Relaxed point defects in Na2CdGe2Se6 (Cc)

Each is one defect in a periodic cell, named by the atoms that it adds and removes. Nearby atoms may have rearranged, and its site needn't be the most stable one. Unless it was free, the lattice is the bulk crystal's, which may come from another functional.

One interstitial Ag atom (AgCd6Ge12Na12Se36), relaxed in r2SCAN with the lattice free:
67
Lattice="11.4649 -6.6599 -0.0238 22.9531 0.0406 -0.0015 5.8387 0.052 12.1151" pbc="T T T"
Na 19.216 -6.593 -0.02
Ge 11.831 -1.922 0.112
Ge 4.189 -1.823 0.06
Ge 19.483 -1.848 0.06
Se 14.425 -6.598 0.835
Se 17.996 -0.089 0.872
Se 10.57 -0.027 0.89
Na 23.538 -3.96 1.49
Se 6.021 -2.261 1.505
Se 13.66 -2.194 1.529
Na 16.027 -3.994 1.602
Se 21.25 -2.009 1.564
Na 8.629 -4.022 1.964
Ge 2.317 -0.315 3.189
Ge 9.998 -0.28 3.242
Se 19.358 -5.9 3.262
Se 26.937 -5.902 3.337
Se 34.657 -5.84 3.273
Ge 17.546 -0.328 3.273
Cd 12.353 -3.341 3.529
Cd 19.906 -3.32 3.474
Cd 27.526 -3.349 3.523
Se 25.032 -2.516 3.74
Se 17.39 -2.568 3.87
Se 9.882 -2.475 4.031
Se 15.696 -5.743 4.131
Se 23.332 -5.641 4.13
Se 30.959 -5.776 4.181
Se 13.58 -2.848 5.821
Se 21.133 -2.772 5.776
Se 28.804 -2.809 5.788
Na 6.787 -0.042 6.015
Na 22.111 -0.021 6.022
Ge 14.816 -4.8 6.15
Ge 22.429 -4.678 6.134
Na 14.408 0.001 6.119
Ge 30.063 -4.748 6.155
Se 24.989 -0.024 6.832
Se 21.081 -6.546 6.871
Se 17.274 0.045 6.931
Na 10.999 -2.545 7.207
Se 24.213 -4.46 7.613
Se 31.868 -4.524 7.61
Na 18.831 -2.643 7.587
Se 16.579 -4.595 7.66
Na 26.577 -2.609 7.718
Ge 35.828 -6.327 9.104
Ge 20.534 -6.28 9.211
Ge 28.182 -6.284 9.237
Se 22.283 -0.69 9.341
Se 7.021 -0.74 9.374
Se 14.635 -0.686 9.374
Se 12.655 -4.06 9.515
Cd 22.813 -3.273 9.539
Cd 30.539 -3.269 9.537
Cd 15.23 -3.246 9.517
Se 20.308 -4.076 9.873
Se 28.034 -4.078 9.931
Se 10.964 -0.864 10.174
Se 18.564 -0.926 10.211
Se 26.251 -0.758 10.224
Se 24.099 -3.753 11.822
Se 16.332 -3.766 11.883
Se 31.801 -3.732 11.854
Ag 35.029 -4.248 12.011
Na 17.406 -6.508 12.078
Na 21.006 -0.029 12.082
